Relaxed crystal structures

Cu3TaSeS3 (R3m), relaxed in r2SCAN:
{"group": "R3m", "cell": {"a": 7.889, "c": 9.418}, "sites": [["Ta", "3a", 0, 0, 0], ["Se", "3a", 0, 0, 0.2584], ["Cu", "9b", 0.8305, 0.1695, 0.1628], ["S", "9b", 0.8415, 0.1585, 0.9158]]}

CuSiB6 (Cmce), relaxed in r2SCAN:
{"group": "Cmce", "cell": {"a": 6.229, "b": 10.995, "c": 8.318}, "sites": [["Cu", "8f", 0, 0.1998, 0.306], ["Si", "8f", 0, 0.3401, 0.1008], ["B", "8f", 0, 0.1532, 0.0492], ["B", "8f", 0, 0.0996, 0.8448], ["B", "16g", 0.2291, 0.0772, 0.9679], ["B", "16g", 0.156, 0.0409, 0.1694]]}

RbCuSi2 (Fd-3m), relaxed in r2SCAN:
{"group": "Fd-3m", "origin": 2, "cell": {"a": 11.501}, "sites": [["Cu", "16c", 0, 0, 0], ["Rb", "16d", 0.5, 0.5, 0.5], ["Si", "32e", 0.2018, 0.2018, 0.2018]]}

RbCu3S2 (P-3m1), relaxed in r2SCAN:
{"group": "P-3m1", "cell": {"a": 5.247, "c": 6.289}, "sites": [["Rb", "1b", 0, 0, 0.5], ["Cu", "3e", 0.5, 0, 0], ["S", "2d", "1/3", "2/3", 0.2452]]}

CsCuS4 (P212121), relaxed in r2SCAN:
{"group": "P2_12_12_1", "cell": {"a": 5.237, "b": 8.921, "c": 13.754}, "sites": [["Cs", "4a", 0.1697, 0.0771, 0.3371], ["Cu", "4a", 0.0323, 0.1445, 0.062], ["S", "4a", 0.0614, 0.5631, 0.9235], ["S", "4a", 0.1204, 0.7079, 0.5901], ["S", "4a", 0.1484, 0.358, 0.852], ["S", "4a", 0.1776, 0.9091, 0.0978]]}

Rb3CuSi4 (Pmmn), relaxed in r2SCAN:
{"group": "Pmmn", "origin": 2, "cell": {"a": 6.923, "b": 12.476, "c": 5.708}, "sites": [["Cu", "2a", 0.25, 0.25, 0.6953], ["Si", "4f", 0.4288, 0.25, 0.0531], ["Si", "4e", 0.25, 0.3497, 0.3392], ["Rb", "2b", 0.25, 0.75, 0.4392], ["Rb", "4e", 0.25, 0.5176, 0.8435]]}

RbCu3Te2 (P-3m1), relaxed in r2SCAN:
{"group": "P-3m1", "cell": {"a": 5.294, "c": 7.841}, "sites": [["Rb", "1b", 0, 0, 0.5], ["Cu", "3e", 0.5, 0, 0], ["Te", "2d", "1/3", "2/3", 0.2482]]}
